Relaxed crystal structures

LiEu2NiN2 (Pmmm), relaxed in r2SCAN:
{"group": "Pmmm", "cell": {"a": 3.568, "b": 3.923, "c": 6.885}, "sites": [["Li", "1a", 0, 0, 0], ["Eu", "2t", 0.5, 0.5, 0.2531], ["Ni", "1c", 0, 0, 0.5], ["N", "1d", 0.5, 0, 0.5], ["N", "1e", 0, 0.5, 0]]}

TaNiBe2B2 (Cmmm), relaxed in r2SCAN:
{"group": "Cmmm", "cell": {"a": 4.41, "b": 7.577, "c": 3.171}, "sites": [["Ta", "2a", 0, 0, 0], ["B", "4i", 0, 0.3265, 0], ["Ni", "2c", 0.5, 0, 0.5], ["Be", "4f", 0.25, 0.25, 0.5]]}

CeNiB4 (Cmmm), relaxed in r2SCAN:
{"group": "Cmmm", "cell": {"a": 7.335, "b": 9.414, "c": 3.495}, "sites": [["Ce", "4i", 0, 0.3001, 0], ["Ni", "4g", 0.1749, 0, 0], ["B", "4j", 0, 0.0903, 0.5], ["B", "4h", 0.3716, 0, 0.5], ["B", "8q", 0.2227, 0.1543, 0.5]]}

Ti3Ta2Ni2B11 (Imm2), relaxed in r2SCAN:
{"group": "Imm2", "cell": {"a": 3.195, "b": 3.038, "c": 33.438}, "sites": [["Ti", "2a", 0, 0, 0], ["Ti", "2b", 0, 0.5, 0.0786], ["Ti", "2b", 0, 0.5, 0.9213], ["Ta", "2a", 0, 0, 0.1562], ["Ta", "2a", 0, 0, 0.8432], ["Ni", "2a", 0, 0, 0.7077], ["Ni", "2a", 0, 0, 0.2901], ["B", "2a", 0, 0, 0.5261], ["B", "2a", 0, 0, 0.4738], ["B", "2b", 0, 0.5, 0.552], ["B", "2b", 0, 0.5, 0.4479], ["B", "2b", 0, 0.5, 0.6046], ["B", "2b", 0, 0.5, 0.395], ["B", "2a", 0, 0, 0.6324], ["B", "2a", 0, 0, 0.3678], ["B", "2a", 0, 0, 0.2253], ["B", "2b", 0, 0.5, 0.7496], ["B", "2a", 0, 0, 0.7739]]}

HfNiBeB3 (Amm2), relaxed in r2SCAN:
{"group": "Amm2", "cell": {"a": 3.171, "b": 7.324, "c": 9.421}, "sites": [["Hf", "2a", 0, 0, 0.3], ["Hf", "2a", 0, 0, 0.6969], ["Ni", "4d", 0, 0.1773, -0.0033], ["B", "2b", 0.5, 0, 0.0882], ["B", "2b", 0.5, 0, 0.9067], ["B", "4e", 0.5, 0.384, 0.9921], ["Be", "4e", 0.5, 0.2304, 0.1566], ["B", "4e", 0.5, 0.2229, 0.8482]]}
